Relaxed structures from a DFT study of an adlayer of NH on Pt(111)

They can include metastable forms and reference structures, such as a clean host or a free molecule. Learned potentials proposed many of the starting structures, and made any amorphous part.

A slab (H9N9Pt76), relaxed in rev-vdW-DF2 with the first 38 atoms held:
94
Lattice="12.1874 0 0 -6.0937 10.5546 0 0 0 22.5" pbc="T T F"
Pt 0 0 6
Pt 4.811 0.555 6
Pt 9.622 1.111 6
Pt 2.245 1.667 6
Pt 7.056 2.222 6
Pt -0.321 2.777 6
Pt 4.49 3.333 6
Pt 9.301 3.889 6
Pt 1.924 4.444 6
Pt 6.735 5 6
Pt -0.641 5.555 6
Pt 4.169 6.111 6
Pt -3.207 6.666 6
Pt 1.604 7.222 6
Pt 6.414 7.777 6
Pt -0.962 8.333 6
Pt 3.849 8.888 6
Pt -3.528 9.444 6
Pt 1.283 9.999 6
Pt 3.207 0.37 8.283
Pt 8.018 0.926 8.283
Pt 0.641 1.481 8.283
Pt 5.452 2.037 8.283
Pt 10.263 2.592 8.283
Pt 2.886 3.148 8.283
Pt 7.697 3.703 8.283
Pt 0.321 4.259 8.283
Pt 5.132 4.814 8.283
Pt -2.245 5.37 8.283
Pt 2.566 5.925 8.283
Pt 7.377 6.481 8.283
Pt 0 7.036 8.283
Pt 4.811 7.592 8.283
Pt -2.566 8.147 8.283
Pt 2.245 8.703 8.283
Pt -5.132 9.258 8.283
Pt -0.321 9.814 8.283
Pt 4.49 10.369 8.283
Pt 1.605 0.149 10.542
Pt 6.418 0.738 10.537
Pt 8.63 2.425 10.543
Pt 0.996 5.755 10.543
Pt 0.64 8.515 10.538
Pt -1.918 9.634 10.537
Pt 11.241 1.331 10.555
Pt 3.809 1.868 10.591
Pt 1.245 2.957 10.56
Pt 6.077 3.543 10.572
Pt -1.258 4.043 10.559
Pt 3.525 4.618 10.646
Pt 8.351 5.186 10.645
Pt 5.772 6.296 10.55
Pt -1.596 6.809 10.589
Pt 3.238 7.411 10.575
Pt -4.179 7.935 10.571
Pt 5.449 9.08 10.644
Pt 2.922 10.21 10.591
Pt 4.766 0.421 12.837
Pt 9.594 1.121 12.842
Pt 2.252 1.628 12.848
Pt 7.134 2.223 12.841
Pt 9.315 3.946 12.85
Pt 1.971 4.398 12.848
Pt -0.617 5.574 12.849
Pt 1.568 7.148 12.844
Pt -0.816 8.355 12.84
Pt -3.564 9.508 12.842
Pt 1.197 10.108 12.842
Pt 6.037 10.535 12.843
Pt 6.76 4.893 12.914
Pt 4.067 6.138 12.916
Pt 6.496 7.85 12.923
Pt 4.379 3.198 12.978
Pt -3.04 6.636 12.964
Pt 3.796 9.047 12.979
Pt -0.318 2.776 13.551
N 5.513 1.875 13.979
N 5.067 4.762 14
N 7.456 6.442 13.998
N 4.803 7.668 14.001
N -2.454 8.271 13.975
N 2.081 8.726 13.976
N 9.985 2.584 14.15
N 0.785 1.236 14.152
N 0.46 4.502 14.152
H 5.538 1.85 15.004
H 5.099 4.792 15.027
H 7.42 6.452 15.025
H 4.81 7.627 15.028
H -2.451 8.301 15
H 2.044 8.715 15
H 0.94 1.01 15.14
H 9.709 2.555 15.137
H 0.574 4.751 15.141

A slab (H9N9Pt76), relaxed in rev-vdW-DF2 with the first 38 atoms held:
94
Lattice="12.1874 0 0 -6.0937 10.5546 0 0 0 22.5" pbc="T T F"
Pt 0 0 6
Pt 4.811 0.555 6
Pt 9.622 1.111 6
Pt 2.245 1.667 6
Pt 7.056 2.222 6
Pt -0.321 2.777 6
Pt 4.49 3.333 6
Pt 9.301 3.889 6
Pt 1.924 4.444 6
Pt 6.735 5 6
Pt -0.641 5.555 6
Pt 4.169 6.111 6
Pt -3.207 6.666 6
Pt 1.604 7.222 6
Pt 6.414 7.777 6
Pt -0.962 8.333 6
Pt 3.849 8.888 6
Pt -3.528 9.444 6
Pt 1.283 9.999 6
Pt 3.207 0.37 8.283
Pt 8.018 0.926 8.283
Pt 0.641 1.481 8.283
Pt 5.452 2.037 8.283
Pt 10.263 2.592 8.283
Pt 2.886 3.148 8.283
Pt 7.697 3.703 8.283
Pt 0.321 4.259 8.283
Pt 5.132 4.814 8.283
Pt -2.245 5.37 8.283
Pt 2.566 5.925 8.283
Pt 7.377 6.481 8.283
Pt 0 7.036 8.283
Pt 4.811 7.592 8.283
Pt -2.566 8.147 8.283
Pt 2.245 8.703 8.283
Pt -5.132 9.258 8.283
Pt -0.321 9.814 8.283
Pt 4.49 10.369 8.283
Pt 1.589 0.167 10.514
Pt 1.267 2.957 10.536
Pt 3.557 4.616 10.539
Pt 0.967 5.792 10.547
Pt -1.643 6.847 10.537
Pt -4.206 7.961 10.532
Pt 6.43 0.702 10.568
Pt 11.216 1.307 10.621
Pt 3.856 1.845 10.58
Pt 8.644 2.404 10.562
Pt 6.095 3.5 10.623
Pt -1.261 4.1 10.593
Pt 8.29 5.162 10.573
Pt 5.759 6.316 10.57
Pt 3.181 7.398 10.59
Pt 0.683 8.503 10.612
Pt 5.435 9.084 10.634
Pt -1.916 9.596 10.615
Pt 2.895 10.205 10.56
Pt 1.921 4.502 12.711
Pt 2.341 1.594 12.776
Pt 9.218 4.008 12.817
Pt 4.045 6.234 12.842
Pt -3.131 6.712 12.825
Pt 3.85 8.907 12.826
Pt 4.799 0.407 12.862
Pt 9.686 1.084 12.903
Pt 7.055 2.287 12.928
Pt -0.217 2.979 12.948
Pt 6.697 4.911 12.937
Pt -0.662 5.576 12.858
Pt -0.97 8.324 12.861
Pt -3.464 9.411 12.883
Pt 1.198 9.87 12.902
Pt 12.123 0.055 12.96
Pt 4.272 3.316 12.984
Pt 6.302 7.745 12.954
Pt 1.703 6.84 13.819
N 8.006 0.873 13.992
N 0.765 1.576 13.99
N 5.36 1.954 13.982
N 10.249 2.734 13.952
N 4.958 4.892 14.003
N 7.448 6.446 13.983
N -5.105 9.264 14.008
N 2.316 8.682 14.131
N -0.226 7.023 14.196
H 8.008 0.874 15.02
H 0.819 1.553 15.015
H 5.389 1.919 15.007
H 10.208 2.733 14.977
H 4.976 4.925 15.028
H 7.475 6.467 15.008
H -5.073 9.258 15.033
H -0.653 6.978 15.127
H 2.473 9.052 15.078

A slab (H9N9Pt76), relaxed in rev-vdW-DF2 with the first 38 atoms held:
94
Lattice="12.1874 0 0 -6.0937 10.5546 0 0 0 22.5" pbc="T T F"
Pt 0 0 6
Pt 4.811 0.555 6
Pt 9.622 1.111 6
Pt 2.245 1.667 6
Pt 7.056 2.222 6
Pt -0.321 2.777 6
Pt 4.49 3.333 6
Pt 9.301 3.889 6
Pt 1.924 4.444 6
Pt 6.735 5 6
Pt -0.641 5.555 6
Pt 4.169 6.111 6
Pt -3.207 6.666 6
Pt 1.604 7.222 6
Pt 6.414 7.777 6
Pt -0.962 8.333 6
Pt 3.849 8.888 6
Pt -3.528 9.444 6
Pt 1.283 9.999 6
Pt 3.207 0.37 8.283
Pt 8.018 0.926 8.283
Pt 0.641 1.481 8.283
Pt 5.452 2.037 8.283
Pt 10.263 2.592 8.283
Pt 2.886 3.148 8.283
Pt 7.697 3.703 8.283
Pt 0.321 4.259 8.283
Pt 5.132 4.814 8.283
Pt -2.245 5.37 8.283
Pt 2.566 5.925 8.283
Pt 7.377 6.481 8.283
Pt 0 7.036 8.283
Pt 4.811 7.592 8.283
Pt -2.566 8.147 8.283
Pt 2.245 8.703 8.283
Pt -5.132 9.258 8.283
Pt -0.321 9.814 8.283
Pt 4.49 10.369 8.283
Pt 11.235 1.315 10.521
Pt 8.673 2.44 10.522
Pt 0.979 5.72 10.546
Pt -4.191 7.95 10.541
Pt 5.436 9.099 10.539
Pt 1.659 0.171 10.584
Pt 6.434 0.762 10.55
Pt 3.865 1.85 10.636
Pt 1.291 2.945 10.574
Pt 6.087 3.533 10.564
Pt -1.257 4.089 10.64
Pt 3.549 4.648 10.576
Pt 8.366 5.198 10.633
Pt 5.768 6.291 10.562
Pt -1.576 6.878 10.557
Pt 3.177 7.41 10.598
Pt 0.608 8.525 10.56
Pt -1.89 9.596 10.555
Pt 2.864 10.191 10.628
Pt 4.806 0.549 12.843
Pt 9.597 1.076 12.846
Pt 7.056 2.141 12.815
Pt 1.896 4.521 12.833
Pt -3.173 6.636 12.849
Pt 1.626 7.29 12.84
Pt 6.489 7.809 12.829
Pt -3.549 9.45 12.836
Pt 6.017 10.452 12.79
Pt 2.316 1.529 12.946
Pt 4.593 3.265 12.918
Pt 9.376 3.962 12.949
Pt 6.777 5.135 12.915
Pt -0.629 5.526 12.867
Pt 3.782 9.002 12.909
Pt 1.343 10.011 12.917
Pt -0.209 2.813 12.972
Pt 4.044 6.179 12.952
Pt -0.952 8.342 13.531
N 0.643 1.309 14.006
N 10.286 2.543 14.011
N 2.877 3.171 13.954
N 7.682 3.666 13.959
N 5.127 4.862 14.001
N 4.841 7.722 13.988
N 0.182 6.83 14.147
N -2.829 8.115 14.143
N -0.203 10.07 14.166
H 0.62 1.293 15.031
H 10.25 2.517 15.036
H 2.867 3.207 14.98
H 7.665 3.64 14.985
H 5.149 4.844 15.027
H 4.872 7.72 15.013
H 0.357 6.624 15.136
H -3.1 8.074 15.131
H -0.128 10.321 15.157

A slab (H12N12Pt76), relaxed in rev-vdW-DF2 with the first 38 atoms held:
100
Lattice="12.1874 0 0 -6.0937 10.5546 0 0 0 22.5" pbc="T T F"
Pt 0 0 6
Pt 4.811 0.555 6
Pt 9.622 1.111 6
Pt 2.245 1.667 6
Pt 7.056 2.222 6
Pt -0.321 2.777 6
Pt 4.49 3.333 6
Pt 9.301 3.889 6
Pt 1.924 4.444 6
Pt 6.735 5 6
Pt -0.641 5.555 6
Pt 4.169 6.111 6
Pt -3.207 6.666 6
Pt 1.604 7.222 6
Pt 6.414 7.777 6
Pt -0.962 8.333 6
Pt 3.849 8.888 6
Pt -3.528 9.444 6
Pt 1.283 9.999 6
Pt 3.207 0.37 8.283
Pt 8.018 0.926 8.283
Pt 0.641 1.481 8.283
Pt 5.452 2.037 8.283
Pt 10.263 2.592 8.283
Pt 2.886 3.148 8.283
Pt 7.697 3.703 8.283
Pt 0.321 4.259 8.283
Pt 5.132 4.814 8.283
Pt -2.245 5.37 8.283
Pt 2.566 5.925 8.283
Pt 7.377 6.481 8.283
Pt 0 7.036 8.283
Pt 4.811 7.592 8.283
Pt -2.566 8.147 8.283
Pt 2.245 8.703 8.283
Pt -5.132 9.258 8.283
Pt -0.321 9.814 8.283
Pt 4.49 10.369 8.283
Pt 1.631 0.175 10.544
Pt 8.641 2.393 10.543
Pt 0.964 5.766 10.546
Pt 5.774 6.298 10.507
Pt 6.408 0.737 10.574
Pt 11.22 1.33 10.58
Pt 3.834 1.881 10.582
Pt 1.264 2.937 10.583
Pt 6.109 3.527 10.588
Pt -1.245 4.07 10.583
Pt 3.532 4.636 10.602
Pt 8.339 5.184 10.597
Pt -1.614 6.822 10.583
Pt 3.208 7.398 10.588
Pt -4.175 7.973 10.586
Pt 0.646 8.53 10.573
Pt 5.461 9.07 10.6
Pt -1.908 9.625 10.575
Pt 2.925 10.193 10.584
Pt 4.866 0.484 12.843
Pt 9.234 3.947 12.804
Pt 2.013 4.474 12.808
Pt -0.922 8.415 12.85
Pt 1.197 9.99 12.841
Pt 6.081 10.468 12.802
Pt 9.705 1.065 12.917
Pt 2.247 1.764 12.93
Pt 7.12 2.332 12.892
Pt 4.376 3.297 12.895
Pt 6.729 4.933 12.892
Pt -0.723 5.507 12.929
Pt 4.116 6.153 12.892
Pt -3.118 6.584 12.89
Pt 1.666 7.115 12.885
Pt 6.481 7.806 12.901
Pt 3.881 9.007 12.899
Pt -3.648 9.443 12.882
Pt -0.318 2.777 13.008
N 3.217 0.374 13.977
N 8.021 0.915 13.975
N 0.621 1.341 14.027
N 5.467 2.022 13.973
N 10.154 2.678 14.023
N 0.454 4.309 14.027
N 5.059 4.793 14.007
N 7.437 6.425 14.009
N -0.007 7.04 13.981
N 4.83 7.665 14.012
N -2.56 8.165 13.969
N 2.228 8.697 13.97
H 3.244 0.366 15.004
H 8.009 0.891 15.002
H 5.449 2.007 15
H 5.085 4.803 15.034
H 7.421 6.44 15.037
H -0.014 7.065 15.008
H 4.821 7.638 15.04
H -2.547 8.156 14.997
H 2.222 8.715 14.997
H 0.602 1.325 15.054
H 10.147 2.695 15.05
H 0.473 4.301 15.054

A slab (H12N12Pt76), relaxed in rev-vdW-DF2 with the first 38 atoms held:
100
Lattice="12.1874 0 0 -6.0937 10.5546 0 0 0 22.5" pbc="T T F"
Pt 0 0 6
Pt 4.811 0.555 6
Pt 9.622 1.111 6
Pt 2.245 1.667 6
Pt 7.056 2.222 6
Pt -0.321 2.777 6
Pt 4.49 3.333 6
Pt 9.301 3.889 6
Pt 1.924 4.444 6
Pt 6.735 5 6
Pt -0.641 5.555 6
Pt 4.169 6.111 6
Pt -3.207 6.666 6
Pt 1.604 7.222 6
Pt 6.414 7.777 6
Pt -0.962 8.333 6
Pt 3.849 8.888 6
Pt -3.528 9.444 6
Pt 1.283 9.999 6
Pt 3.207 0.37 8.283
Pt 8.018 0.926 8.283
Pt 0.641 1.481 8.283
Pt 5.452 2.037 8.283
Pt 10.263 2.592 8.283
Pt 2.886 3.148 8.283
Pt 7.697 3.703 8.283
Pt 0.321 4.259 8.283
Pt 5.132 4.814 8.283
Pt -2.245 5.37 8.283
Pt 2.566 5.925 8.283
Pt 7.377 6.481 8.283
Pt 0 7.036 8.283
Pt 4.811 7.592 8.283
Pt -2.566 8.147 8.283
Pt 2.245 8.703 8.283
Pt -5.132 9.258 8.283
Pt -0.321 9.814 8.283
Pt 4.49 10.369 8.283
Pt 1.627 0.178 10.529
Pt 8.639 2.393 10.519
Pt 0.99 5.775 10.534
Pt -1.605 6.832 10.542
Pt 6.395 0.718 10.573
Pt 11.241 1.367 10.582
Pt 3.808 1.869 10.578
Pt 1.263 2.968 10.614
Pt 6.09 3.513 10.582
Pt -1.222 4.064 10.569
Pt 3.546 4.661 10.585
Pt 8.352 5.167 10.582
Pt 5.752 6.313 10.55
Pt 3.221 7.439 10.629
Pt -4.178 7.955 10.598
Pt 0.677 8.518 10.614
Pt 5.478 9.113 10.626
Pt -1.896 9.603 10.574
Pt 2.944 10.223 10.61
Pt -0.01 0.064 12.816
Pt 7.118 2.327 12.835
Pt 9.344 3.86 12.761
Pt 1.819 4.326 12.796
Pt 6.803 4.907 12.845
Pt -0.663 5.379 12.811
Pt 4.832 0.45 12.855
Pt 9.797 1.168 12.882
Pt 2.146 1.735 12.877
Pt 4.32 3.283 12.867
Pt 4.193 6.147 12.92
Pt -3.062 6.522 12.88
Pt 1.598 7.163 12.923
Pt 6.497 7.832 12.891
Pt -0.914 8.371 12.881
Pt -3.657 9.438 12.866
Pt 1.201 10.038 12.882
Pt 3.915 9.076 12.953
N 8.083 0.984 13.946
N 5.447 2.013 13.927
N -2.572 8.138 13.948
N 3.165 0.38 13.967
N 5.157 4.734 13.955
N 2.516 5.75 13.99
N 7.465 6.419 13.966
N -0.086 6.889 13.982
N 4.877 7.716 14.038
N 2.235 8.761 13.993
Pt -0.145 3.178 14.088
N 0.635 1.377 14.211
N 10.169 2.689 14.191
H 3.186 0.385 14.996
H 8.056 0.978 14.975
H 5.444 2.012 14.955
H 5.176 4.769 14.984
H 2.501 5.792 15.019
H 7.446 6.419 14.994
H -0.043 6.891 15.01
H -2.565 8.133 14.976
H 2.208 8.747 15.022
H 0.955 0.964 15.098
H 9.66 2.629 15.083
H 4.871 7.66 15.066

A slab (H12N12Pt76), relaxed in rev-vdW-DF2 with the first 38 atoms held:
100
Lattice="12.1874 0 0 -6.0937 10.5546 0 0 0 22.5" pbc="T T F"
Pt 0 0 6
Pt 4.811 0.555 6
Pt 9.622 1.111 6
Pt 2.245 1.667 6
Pt 7.056 2.222 6
Pt -0.321 2.777 6
Pt 4.49 3.333 6
Pt 9.301 3.889 6
Pt 1.924 4.444 6
Pt 6.735 5 6
Pt -0.641 5.555 6
Pt 4.169 6.111 6
Pt -3.207 6.666 6
Pt 1.604 7.222 6
Pt 6.414 7.777 6
Pt -0.962 8.333 6
Pt 3.849 8.888 6
Pt -3.528 9.444 6
Pt 1.283 9.999 6
Pt 3.207 0.37 8.283
Pt 8.018 0.926 8.283
Pt 0.641 1.481 8.283
Pt 5.452 2.037 8.283
Pt 10.263 2.592 8.283
Pt 2.886 3.148 8.283
Pt 7.697 3.703 8.283
Pt 0.321 4.259 8.283
Pt 5.132 4.814 8.283
Pt -2.245 5.37 8.283
Pt 2.566 5.925 8.283
Pt 7.377 6.481 8.283
Pt 0 7.036 8.283
Pt 4.811 7.592 8.283
Pt -2.566 8.147 8.283
Pt 2.245 8.703 8.283
Pt -5.132 9.258 8.283
Pt -0.321 9.814 8.283
Pt 4.49 10.369 8.283
Pt 11.221 1.289 10.522
Pt 6.098 3.514 10.546
Pt 3.548 4.668 10.536
Pt 0.949 5.731 10.543
Pt -1.912 9.614 10.537
Pt 1.632 0.238 10.642
Pt 6.376 0.741 10.583
Pt 3.819 1.857 10.612
Pt 8.663 2.394 10.575
Pt 1.339 2.956 10.568
Pt -1.275 4.06 10.581
Pt 8.319 5.218 10.582
Pt 5.769 6.308 10.586
Pt -1.6 6.851 10.575
Pt 3.231 7.409 10.625
Pt -4.147 8.002 10.621
Pt 0.644 8.497 10.62
Pt 5.484 9.123 10.555
Pt 2.874 10.148 10.575
Pt 4.729 0.64 12.842
Pt 9.697 1.196 12.847
Pt 6.884 2.198 12.837
Pt -0.285 2.76 12.766
Pt 4.389 3.236 12.798
Pt 9.347 3.766 12.841
Pt 1.894 4.321 12.785
Pt 6.531 7.845 12.818
Pt 0.125 0.032 12.895
Pt 6.739 5.091 12.926
Pt -0.541 5.413 12.878
Pt -3.301 6.588 12.921
Pt 1.673 7.264 12.909
Pt -1.044 8.315 12.877
Pt 3.825 8.879 12.918
Pt -3.612 9.58 12.892
Pt 1.369 9.911 12.869
Pt 4.191 6.06 12.978
N 8.02 0.945 13.929
N 7.683 3.666 13.936
N -0.315 9.863 13.936
N 5.106 4.64 14.02
N -2.202 5.259 13.983
N 2.492 5.791 14
N 0.02 6.99 13.961
N 4.947 7.627 14.007
N -2.725 8.158 13.993
N 4.54 10.402 13.988
Pt 2.381 2.144 14.065
N 3.228 0.395 14.204
N 0.525 1.575 14.188
H 8.02 0.944 14.957
H 7.714 3.649 14.963
H 5.06 4.659 15.047
H -2.199 5.243 15.01
H 2.506 5.78 15.028
H -0.014 7.006 14.989
H 4.952 7.631 15.034
H -2.637 8.176 15.02
H -0.342 9.844 14.966
H 4.523 10.41 15.016
H 0.015 1.525 15.08
H -2.565 10.551 15.107

A slab (H12N12Pt76), relaxed in rev-vdW-DF2 with the first 38 atoms held:
100
Lattice="12.1874 0 0 -6.0937 10.5546 0 0 0 22.5" pbc="T T F"
Pt 0 0 6
Pt 4.811 0.555 6
Pt 9.622 1.111 6
Pt 2.245 1.667 6
Pt 7.056 2.222 6
Pt -0.321 2.777 6
Pt 4.49 3.333 6
Pt 9.301 3.889 6
Pt 1.924 4.444 6
Pt 6.735 5 6
Pt -0.641 5.555 6
Pt 4.169 6.111 6
Pt -3.207 6.666 6
Pt 1.604 7.222 6
Pt 6.414 7.777 6
Pt -0.962 8.333 6
Pt 3.849 8.888 6
Pt -3.528 9.444 6
Pt 1.283 9.999 6
Pt 3.207 0.37 8.283
Pt 8.018 0.926 8.283
Pt 0.641 1.481 8.283
Pt 5.452 2.037 8.283
Pt 10.263 2.592 8.283
Pt 2.886 3.148 8.283
Pt 7.697 3.703 8.283
Pt 0.321 4.259 8.283
Pt 5.132 4.814 8.283
Pt -2.245 5.37 8.283
Pt 2.566 5.925 8.283
Pt 7.377 6.481 8.283
Pt 0 7.036 8.283
Pt 4.811 7.592 8.283
Pt -2.566 8.147 8.283
Pt 2.245 8.703 8.283
Pt -5.132 9.258 8.283
Pt -0.321 9.814 8.283
Pt 4.49 10.369 8.283
Pt 8.652 2.412 10.531
Pt -1.248 4.055 10.516
Pt 5.758 6.296 10.52
Pt 0.626 8.528 10.543
Pt -1.931 9.626 10.53
Pt 1.64 0.191 10.612
Pt 6.415 0.735 10.582
Pt 11.267 1.332 10.609
Pt 3.816 1.892 10.567
Pt 6.064 3.546 10.629
Pt 3.486 4.652 10.635
Pt 8.355 5.204 10.59
Pt 0.994 5.746 10.559
Pt -1.627 6.801 10.56
Pt 3.213 7.407 10.554
Pt -4.149 7.931 10.639
Pt 5.476 9.041 10.618
Pt 2.942 10.199 10.588
Pt 1.287 3.003 10.674
Pt 4.859 0.427 12.817
Pt 7.167 2.36 12.848
Pt 4.39 3.338 12.835
Pt 9.284 4.012 12.776
Pt 6.868 5.038 12.81
Pt -0.677 5.579 12.75
Pt 1.499 7.126 12.78
Pt -0.949 8.264 12.775
Pt 6.056 10.393 12.826
Pt 9.725 1.064 12.887
Pt 2.201 1.712 12.907
Pt 4.055 6.121 12.905
Pt 6.523 7.761 12.906
Pt -3.578 9.308 12.896
Pt 1.168 9.953 12.858
Pt -0.286 2.888 13.008
Pt 3.8 8.967 12.963
N 8.032 0.915 13.928
N 5.494 2.007 13.883
N 5.198 4.822 13.894
N 3.211 0.3 13.954
N 0.553 1.33 13.983
N 10.174 2.702 13.99
Pt 2.022 4.964 14.036
Pt -2.832 6.322 13.99
N 4.821 7.627 14.007
N 2.101 8.596 13.995
N 2.874 3.182 14.194
N 0.145 4.474 14.232
N 7.416 6.439 14.177
N -2.416 8.21 14.167
H 5.452 2.017 14.913
H 5.166 4.779 14.923
H 3.231 0.334 14.985
H 8.025 0.914 14.955
H 0.619 1.335 15.01
H 10.155 2.716 15.018
H 4.817 7.598 15.035
H 2.084 8.578 15.021
H 3.211 2.805 15.097
H -0.352 4.457 15.133
H 6.954 6.345 15.093
H -2.206 8.659 15.069

A slab (H15N15Pt76), relaxed in rev-vdW-DF2 with the first 38 atoms held:
106
Lattice="12.1874 0 0 -6.0937 10.5546 0 0 0 22.5" pbc="T T F"
Pt 0 0 6
Pt 4.811 0.555 6
Pt 9.622 1.111 6
Pt 2.245 1.667 6
Pt 7.056 2.222 6
Pt -0.321 2.777 6
Pt 4.49 3.333 6
Pt 9.301 3.889 6
Pt 1.924 4.444 6
Pt 6.735 5 6
Pt -0.641 5.555 6
Pt 4.169 6.111 6
Pt -3.207 6.666 6
Pt 1.604 7.222 6
Pt 6.414 7.777 6
Pt -0.962 8.333 6
Pt 3.849 8.888 6
Pt -3.528 9.444 6
Pt 1.283 9.999 6
Pt 3.207 0.37 8.283
Pt 8.018 0.926 8.283
Pt 0.641 1.481 8.283
Pt 5.452 2.037 8.283
Pt 10.263 2.592 8.283
Pt 2.886 3.148 8.283
Pt 7.697 3.703 8.283
Pt 0.321 4.259 8.283
Pt 5.132 4.814 8.283
Pt -2.245 5.37 8.283
Pt 2.566 5.925 8.283
Pt 7.377 6.481 8.283
Pt 0 7.036 8.283
Pt 4.811 7.592 8.283
Pt -2.566 8.147 8.283
Pt 2.245 8.703 8.283
Pt -5.132 9.258 8.283
Pt -0.321 9.814 8.283
Pt 4.49 10.369 8.283
Pt 11.265 1.32 10.531
Pt 8.398 5.159 10.54
Pt 5.758 6.3 10.525
Pt -4.174 7.969 10.526
Pt 1.639 0.208 10.597
Pt 6.454 0.8 10.575
Pt 3.835 1.845 10.552
Pt 8.666 2.47 10.64
Pt 1.291 2.934 10.629
Pt 6.093 3.535 10.568
Pt 3.507 4.625 10.57
Pt 0.935 5.697 10.636
Pt -1.621 6.857 10.629
Pt 3.159 7.416 10.579
Pt 0.617 8.516 10.57
Pt 5.43 9.118 10.564
Pt -1.905 9.679 10.595
Pt 2.884 10.225 10.612
Pt -1.29 4.044 10.669
Pt 6.485 7.653 12.744
Pt 0.046 0.027 12.808
Pt 9.586 1.237 12.775
Pt 4.534 3.424 12.774
Pt 1.936 4.335 12.84
Pt 6.809 4.875 12.75
Pt -3.304 6.55 12.829
Pt 1.536 7.2 12.809
Pt -0.98 8.373 12.831
Pt 3.853 8.824 12.826
Pt -3.497 9.574 12.841
Pt 4.775 0.728 12.852
Pt -0.294 2.704 12.878
Pt 4.302 5.996 12.899
Pt 1.298 10.207 12.857
Pt -0.944 5.41 13.001
Pt 7.339 2.338 13.177
N 5.546 2.205 13.941
N 2.61 5.886 13.904
N -0.139 6.958 13.95
N -2.63 8.122 13.915
N 2.191 8.767 13.933
N -5.108 9.173 13.881
N 4.438 10.403 13.881
Pt 2.601 1.299 14.017
N 0.303 4.226 13.961
N 4.918 7.509 13.98
N -0.35 9.936 13.953
N 0.661 1.414 14.182
N 10.339 2.521 14.177
N 3.028 3.204 14.161
N 7.923 5.579 14.339
Pt 9.252 4.127 14.444
H 2.551 5.904 14.934
H -2.56 8.121 14.943
H -5.112 9.234 14.908
H 4.455 10.373 14.913
H 10.574 1.995 15.033
H 5.39 2.192 14.959
H 0.338 4.125 14.986
H -0.097 7.071 14.975
H 4.891 7.586 15.006
H 2.239 8.72 14.963
H -0.356 9.904 14.982
H 0.181 1.31 15.092
N 7.91 2.802 15.103
H 3.189 3.673 15.066
H 7.493 6.157 15.072
H 7.122 3.379 15.461

A slab (H15N15Pt76), relaxed in rev-vdW-DF2 with the first 38 atoms held:
106
Lattice="12.1874 0 0 -6.0937 10.5546 0 0 0 22.5" pbc="T T F"
Pt 0 0 6
Pt 4.811 0.555 6
Pt 9.622 1.111 6
Pt 2.245 1.667 6
Pt 7.056 2.222 6
Pt -0.321 2.777 6
Pt 4.49 3.333 6
Pt 9.301 3.889 6
Pt 1.924 4.444 6
Pt 6.735 5 6
Pt -0.641 5.555 6
Pt 4.169 6.111 6
Pt -3.207 6.666 6
Pt 1.604 7.222 6
Pt 6.414 7.777 6
Pt -0.962 8.333 6
Pt 3.849 8.888 6
Pt -3.528 9.444 6
Pt 1.283 9.999 6
Pt 3.207 0.37 8.283
Pt 8.018 0.926 8.283
Pt 0.641 1.481 8.283
Pt 5.452 2.037 8.283
Pt 10.263 2.592 8.283
Pt 2.886 3.148 8.283
Pt 7.697 3.703 8.283
Pt 0.321 4.259 8.283
Pt 5.132 4.814 8.283
Pt -2.245 5.37 8.283
Pt 2.566 5.925 8.283
Pt 7.377 6.481 8.283
Pt 0 7.036 8.283
Pt 4.811 7.592 8.283
Pt -2.566 8.147 8.283
Pt 2.245 8.703 8.283
Pt -5.132 9.258 8.283
Pt -0.321 9.814 8.283
Pt 4.49 10.369 8.283
Pt -4.152 8.007 10.53
Pt 0.646 8.517 10.549
Pt 1.592 0.228 10.604
Pt 6.372 0.762 10.643
Pt 11.25 1.309 10.564
Pt 3.804 1.846 10.601
Pt 8.619 2.364 10.568
Pt 1.3 2.968 10.598
Pt -1.305 4.069 10.55
Pt 3.556 4.57 10.573
Pt 8.33 5.142 10.559
Pt 1.028 5.741 10.596
Pt 5.807 6.238 10.595
Pt -1.608 6.84 10.561
Pt 3.242 7.434 10.58
Pt 5.449 9.075 10.56
Pt -1.938 9.673 10.598
Pt 2.866 10.223 10.57
Pt 6.09 3.45 10.651
Pt -0.187 2.737 12.822
Pt 9.315 3.909 12.818
Pt 1.98 4.432 12.835
Pt -0.767 5.521 12.823
Pt 4.237 6.219 12.835
Pt -3.192 6.554 12.827
Pt 1.616 7.292 12.813
Pt 6.343 7.741 12.792
Pt -0.97 8.338 12.754
Pt -3.577 9.488 12.817
Pt 1.3 10.159 12.834
Pt 0.06 0.102 12.881
Pt 4.729 0.647 12.851
Pt 9.547 1.184 12.872
Pt 4.468 3.254 12.873
Pt 6.778 4.838 12.856
Pt 3.95 8.881 12.883
N 10.361 2.633 13.943
N 0.306 4.292 13.934
N 5.123 4.827 13.925
N 2.624 5.998 13.948
N 7.352 6.429 13.933
N -0.04 7.016 13.907
N -2.589 8.1 13.901
N -5.204 9.215 13.95
N -0.336 9.843 13.892
N 2.28 8.821 13.963
N 4.501 10.445 13.99
Pt 1.727 1.62 14.087
Pt 7.379 1.842 14.05
N 3.179 0.317 14.181
N 5.424 2.01 14.187
N 2.88 3.199 14.194
N 7.828 3.74 14.211
H -0.025 7.109 14.934
H -2.535 8.143 14.93
H -0.339 9.81 14.922
H 10.319 2.62 14.969
H 0.351 4.241 14.959
H 5.171 4.797 14.953
H 2.585 6 14.979
H 7.36 6.439 14.963
H 2.229 8.78 14.991
H -5.125 9.245 14.975
H 4.499 10.45 15.017
H 4.91 1.936 15.08
H 3.072 3.684 15.088
H 7.982 4.236 15.102
H -2.608 10.434 15.069
